Relaxed structures: Zr2GaSb3

In Zr2GaSb3, one Zr atom in 8 was replaced by Nb, Ta or W. All runs used one cell of 24 atoms, in which the atoms and the lattice relaxed.

Zr2GaSb3 (P-4m2), relaxed in r2SCAN+D3(BJ)-ATM+SOC:
{"group": "P-4m2", "cell": {"a": 3.911, "c": 8.744}, "sites": [["Ga", "1a", 0, 0, 0], ["Sb", "1b", 0.5, 0.5, 0], ["Sb", "2g", 0, 0.5, 0.6153], ["Zr", "2g", 0, 0.5, 0.2605]]}

Nb substituting for Zr in Zr2GaSb3 (P-4m2), 1 in 8, relaxed in r2SCAN:
24
Lattice="0 7.84 0 -7.8253 0 0 3.9127 -3.92 8.7241" pbc="T T T"
Ga 0 0.022 0.035
Sb -5.869 1.96 0.024
Sb -1.956 1.96 0.024
Ga -3.913 3.928 0
Ga 0 3.898 0.035
Sb -5.876 5.88 0.006
Sb -1.949 5.88 0.006
Ga -3.913 7.832 0
Nb 0 1.96 2.229
Zr -3.913 1.96 2.278
Zr -3.913 5.88 2.269
Zr 0 5.88 2.273
Sb -5.91 0.035 3.351
Sb -1.915 0.035 3.351
Sb -5.91 3.885 3.351
Sb -1.915 3.885 3.351
Sb 0 1.96 5.283
Sb -3.913 -1.96 5.361
Sb 0 -1.96 5.361
Sb -3.913 1.96 5.374
Zr -1.958 -0.002 6.458
Zr 1.958 -0.002 6.458
Zr -1.958 3.922 6.458
Zr 1.958 3.922 6.458

Nb substituting for Zr in Zr2GaSb3 (P-4m2), 1 in 8, relaxed in PBEsol:
24
Lattice="0 7.7673 0 -7.7523 0 0 3.8762 -3.8836 8.6188" pbc="T T T"
Ga 0 0.018 0.033
Sb -5.816 1.942 0.022
Sb -1.936 1.942 0.022
Ga -3.876 3.889 0.002
Ga 0 3.865 0.033
Sb -5.82 5.825 0.004
Sb -1.932 5.825 0.004
Ga -3.876 7.762 0.002
Zr -3.876 1.942 2.247
Nb 0 1.942 2.203
Zr -3.876 5.825 2.24
Zr 0 5.825 2.241
Sb -5.852 0.031 3.313
Sb -1.9 0.031 3.313
Sb -5.852 3.852 3.313
Sb -1.9 3.852 3.313
Sb 0 1.942 5.225
Sb -3.876 -1.942 5.293
Sb 0 -1.942 5.295
Sb -3.876 1.942 5.304
Zr -1.94 -0.001 6.382
Zr 1.94 -0.001 6.382
Zr -1.94 3.885 6.382
Zr 1.94 3.885 6.382

Ta substituting for Zr in Zr2GaSb3 (P-4m2), 1 in 8, relaxed in r2SCAN:
24
Lattice="0 7.8378 0 -7.8254 0 0 3.9127 -3.9189 8.7162" pbc="T T T"
Ga 0 0.023 0.041
Sb -5.869 1.959 0.025
Sb -1.956 1.959 0.025
Ga -3.913 3.928 0.001
Ga 0 3.896 0.041
Sb -5.875 5.878 0.005
Sb -1.951 5.878 0.005
Ga -3.913 7.828 0.001
Ta 0 1.959 2.228
Zr -3.913 1.959 2.275
Zr -3.913 5.878 2.271
Zr 0 5.878 2.268
Sb -5.913 0.038 3.345
Sb -1.912 0.038 3.345
Sb -5.913 3.881 3.345
Sb -1.912 3.881 3.345
Sb 0 1.959 5.273
Sb -3.913 -1.959 5.363
Sb 0 -1.959 5.352
Sb -3.913 1.959 5.369
Zr -1.959 -0.003 6.452
Zr 1.959 -0.003 6.452
Zr -1.959 3.921 6.452
Zr 1.959 3.921 6.452

Ta substituting for Zr in Zr2GaSb3 (P-4m2), 1 in 8, relaxed in PBEsol:
24
Lattice="0 7.7663 0 -7.7539 0 0 3.877 -3.8831 8.6129" pbc="T T T"
Ga 0 0.019 0.037
Sb -5.816 1.942 0.022
Sb -1.938 1.942 0.022
Ga -3.877 3.891 0.003
Ga 0 3.864 0.037
Sb -5.82 5.825 0.003
Sb -1.934 5.825 0.003
Ga -3.877 7.759 0.003
Zr -3.877 1.942 2.245
Ta 0 1.942 2.203
Zr -3.877 5.825 2.241
Zr 0 5.825 2.237
Sb -5.854 0.033 3.308
Sb -1.9 0.033 3.308
Sb -5.854 3.851 3.308
Sb -1.9 3.851 3.308
Sb 0 1.942 5.22
Sb -3.877 -1.942 5.295
Sb 0 -1.942 5.289
Sb -3.877 1.942 5.3
Zr -1.94 -0.001 6.378
Zr 1.94 -0.001 6.378
Zr -1.94 3.885 6.378
Zr 1.94 3.885 6.378

W substituting for Zr in Zr2GaSb3 (P-4m2), 1 in 8, relaxed in r2SCAN:
24
Lattice="0 7.8263 0 -7.806 0 0 3.903 -3.9132 8.6825" pbc="T T T"
Ga 0 0.034 0.05
Sb -5.858 1.957 0.04
Sb -1.948 1.957 0.04
Ga -3.903 3.928 0.003
Ga 0 3.879 0.05
Sb -5.864 5.87 0.006
Sb -1.942 5.87 0.006
Ga -3.903 7.811 0.003
W 0 1.957 2.198
Zr -3.903 5.87 2.242
Zr -3.903 1.957 2.263
Zr 0 5.87 2.258
Sb -5.922 0.055 3.337
Sb -1.884 0.055 3.337
Sb -5.922 3.858 3.337
Sb -1.884 3.858 3.337
Sb 0 1.957 5.234
Sb -3.903 -1.957 5.313
Sb 0 -1.957 5.342
Sb -3.903 1.957 5.335
Zr -1.956 -0.004 6.433
Zr 1.956 -0.004 6.433
Zr -1.956 3.918 6.433
Zr 1.956 3.918 6.433

W substituting for Zr in Zr2GaSb3 (P-4m2), 1 in 8, relaxed in PBEsol:
24
Lattice="0 7.7518 0 -7.7327 0 0 3.8664 -3.8759 8.588" pbc="T T T"
Ga 0 0.029 0.047
Sb -5.803 1.938 0.035
Sb -1.93 1.938 0.035
Ga 0 3.847 0.047
Ga -3.866 3.888 0.002
Sb -5.808 5.814 0.004
Sb -1.925 5.814 0.004
Ga -3.866 7.74 0.002
Zr -3.866 1.938 2.235
W 0 1.938 2.176
Zr -3.866 5.814 2.218
Zr 0 5.814 2.229
Sb -5.859 0.049 3.305
Sb -1.874 0.049 3.305
Sb -5.859 3.827 3.305
Sb -1.874 3.827 3.305
Sb 0 1.938 5.187
Sb -3.866 -1.938 5.253
Sb 0 -1.938 5.278
Sb -3.866 1.938 5.271
Zr -1.937 -0.003 6.366
Zr 1.937 -0.003 6.366
Zr -1.937 3.879 6.366
Zr 1.937 3.879 6.366

W substituting for Zr in Zr2GaSb3 (P-4m2), 1 in 8, relaxed in r2SCAN+D3(BJ)-ATM+SOC:
24
Lattice="0 7.7953 0 -7.7753 0 0 3.8877 -3.8977 8.6464" pbc="T T T"
Sb -5.834 1.949 0.037
Sb -1.942 1.949 0.037
Ga -3.888 3.911 0.003
Sb -5.841 5.846 0.005
Sb -1.935 5.846 0.005
Ga -3.888 7.782 0.003
Ga 0 0.033 0.054
Ga 0 3.864 0.054
W 0 1.949 2.191
Zr -3.888 5.846 2.233
Zr 0 5.846 2.25
Zr -3.888 1.949 2.256
Sb -5.896 0.053 3.321
Sb -1.879 0.053 3.321
Sb -5.896 3.844 3.321
Sb -1.879 3.844 3.321
Sb 0 1.949 5.215
Sb -3.888 -1.949 5.289
Sb 0 -1.949 5.318
Sb -3.888 1.949 5.315
Zr -1.948 -0.004 6.405
Zr 1.948 -0.004 6.405
Zr -1.948 3.901 6.405
Zr 1.948 3.901 6.405
